Relaxed surfaces of MgZrNb2O8 (P2)

Miller indices refer to the conventional cell with roughly a = 4.8 Å, b = 5.7 Å, c = 5.1 Å, beta = 91.2°. A slab's termination, or an adsorbate's site, needn't be the most stable one. Unless it was free, the lattice is the bulk crystal's, which may come from another functional.

A (11-1) slab (4 Mg, 8 Nb, 32 O and 4 Zr atoms), relaxed in r2SCAN with the first 20 atoms held:
48
Lattice="6.9156 0 0 -3.2674 6.71 0 0 0 26.3566" pbc="T T F"
O -1.259 6.505 10.908
Nb 5.282 3.225 11.411
Mg 3.648 6.628 11.441
O 1.639 6.097 11.566
O 3.85 4.436 11.735
Nb 3.458 0.54 11.826
Zr 1.824 3.95 11.86
O -0.202 4.054 12.352
O 2.057 2.065 12.611
O 4.859 1.92 12.844
O 0.242 0.067 13.512
O -0.242 6.685 13.66
O 2.009 4.639 13.915
Nb 1.634 1.36 14.417
Mg 0 4.763 14.447
O -2.009 4.231 14.573
O 0.202 2.571 14.742
Nb 3.458 5.384 14.832
Zr 5.092 2.084 14.866
O 3.065 2.188 15.358
O 3.206 3.717 7.599
O 0.497 3.783 7.581
O 5.52 1.691 7.874
O 1.585 1.203 8.397
Mg 3.613 1.782 8.408
Nb 2.044 4.827 8.403
O 0.499 6.287 8.411
Nb 0.02 2.348 8.709
Zr -1.39 5.905 8.945
O 3.431 5.935 9.207
O -1.278 3.941 9.613
O 1.599 3.759 9.884
O 3.831 1.912 10.51
O -0.301 1.831 10.653
O 5.385 0.244 15.662
O 1.268 0.049 15.868
O 0.305 4.939 16.372
O 3.072 4.846 16.682
O 5.287 2.822 16.963
Mg 3.207 2.868 17.295
Nb 1.761 6.265 17.604
Nb -0.166 3.799 17.716
Zr 1.487 0.184 17.849
O 1.246 2.391 17.837
O 3.485 0.76 17.884
O 6.461 0.32 18.48
O -1.368 5.051 18.581
O 1.26 4.928 18.753

A (101) slab (6 Mg, 12 Nb, 48 O and 6 Zr atoms), relaxed in r2SCAN with the first 28 atoms held:
72
Lattice="7.0863 0 0 0 11.4028 0 0 0 25.3585" pbc="T T F"
Zr 5.222 2.151 10.953
Nb 1.679 3.003 10.953
Zr 5.222 7.852 10.953
Nb 1.679 8.705 10.953
O 6.592 0.481 11.212
O 6.592 6.183 11.212
O 6.839 3.356 11.273
O 6.839 9.058 11.273
O 1.691 4.579 12.347
O 1.691 10.28 12.347
O 1.964 1.803 12.402
O 1.964 7.505 12.402
Mg 3.357 0.096 12.679
Nb 6.9 5.066 12.679
Mg 3.357 5.797 12.679
Nb 6.9 10.768 12.679
O 4.751 1.803 12.957
O 5.024 4.579 13.012
O 4.751 7.505 12.957
O 5.024 10.28 13.012
O 0.123 0.481 14.147
O 6.962 3.356 14.085
O 0.123 6.183 14.147
O 6.962 9.058 14.085
Zr 1.493 2.151 14.406
Nb 5.036 3.003 14.406
Zr 1.493 7.852 14.406
Nb 5.036 8.705 14.406
O 4.937 7.816 6.524
O 4.063 4.832 7.321
Nb 5.3 9.448 7.498
O 6.504 10.796 7.47
O 2.928 1.542 7.798
Nb 4.974 6.388 7.907
O 3.717 10.28 7.938
O 6.632 5.793 7.978
Zr 3.563 3.294 8.479
O 5.731 8.411 8.924
O 5.341 2.15 8.968
Nb 2.835 0.137 9.125
Mg 6.942 0.425 9.128
O 1.811 4.163 9.278
Mg 0.745 5.783 9.478
O 1.402 10.45 9.476
O 1.487 7.525 9.603
O 1.394 1.58 9.749
O 4.364 6.378 9.694
O 3.635 3.327 10.622
O 3.821 0.455 10.662
O 3.592 9.009 10.736
O 3.122 3.307 14.622
O 2.894 6.156 14.696
O 3.08 9.029 14.737
O 5.321 7.282 15.609
O 2.35 0.676 15.664
O 5.227 1.823 15.755
Mg 5.97 0.081 15.88
O 5.312 4.749 15.883
O 4.904 9.864 16.08
Nb 3.88 5.838 16.234
Mg 6.859 6.127 16.231
O 0.984 2.71 16.435
O 1.374 7.852 16.391
Zr 3.151 8.995 16.879
O 0.083 0.091 17.381
O 2.998 4.579 17.421
Nb 1.741 0.687 17.451
O 3.787 7.244 17.56
Nb 1.415 3.746 17.86
O 0.21 5.095 17.888
O 2.651 10.534 18.038
O 1.778 2.114 18.834

A (110) slab (3 Mg, 6 Nb, 24 O and 3 Zr atoms), relaxed in r2SCAN with the first 16 atoms held:
36
Lattice="5.082 0 0 0.1176 7.4623 0 0 0 25.2157" pbc="T T F"
O 3.37 0.355 10.339
O 1.69 4.037 10.359
O 0.997 1.746 11.178
O 4.366 5.342 11.221
Nb 0.059 3.614 11.407
Mg 0.118 7.389 11.443
O 3.51 2.652 11.999
O 1.829 6.371 12.051
O 0.834 3.72 13.142
O 4.203 7.432 13.281
Zr 2.541 2.713 13.796
Nb 2.6 6.394 13.754
O 1.572 0.931 14.037
O 3.37 4.711 14.017
O 4.248 2.236 14.899
O 0.997 6.102 14.857
O 5.009 0.64 7.044
O 0.515 4.783 7.155
Mg 0.202 2.764 7.717
Nb 5.111 6.444 7.806
O 3.329 5.989 8.212
O 1.917 2.08 8.362
O 0.878 6.712 9.511
O 4.254 3.057 9.57
Nb 2.593 2.064 9.998
Zr 2.654 5.866 10.036
Nb 5.007 0.502 14.979
Mg 5.147 4.272 14.992
O 3.422 7.115 15.746
O 1.806 3.409 15.775
O 0.561 0.481 16.829
O 4.368 4.091 16.874
Nb 2.717 3.713 17.355
Zr 2.437 7.437 17.42
O 2.731 1.898 18.093
O 2.275 5.485 18.076

A (010) slab (2 Mg, 4 Nb, 16 O and 2 Zr atoms), relaxed in r2SCAN with the first 12 atoms held:
24
Lattice="4.816 0 0 -0.1241 5.0805 0 0 0 25.081" pbc="T T F"
O 1.295 1.604 10.326
O 3.397 3.476 10.326
Nb 2.408 0 10.679
Zr -0.062 2.54 11.532
O 3.646 0.806 11.88
O 1.046 4.275 11.88
O 1.079 1.738 13.201
O 3.613 3.342 13.201
Mg 0 0 13.587
Nb 2.346 2.54 14.318
O 3.416 0.963 14.806
O 1.276 4.117 14.806
O 1.195 1.554 7.519
O 3.497 3.527 7.519
Mg 0 0 8.085
Nb 2.346 2.54 8.514
O 3.439 0.971 9.166
O 1.253 4.109 9.166
O 1.259 1.544 16.013
O 3.433 3.536 16.013
Nb 2.408 0 16.393
Zr -0.062 2.54 17
O 3.532 1.023 17.603
O 1.16 4.058 17.603
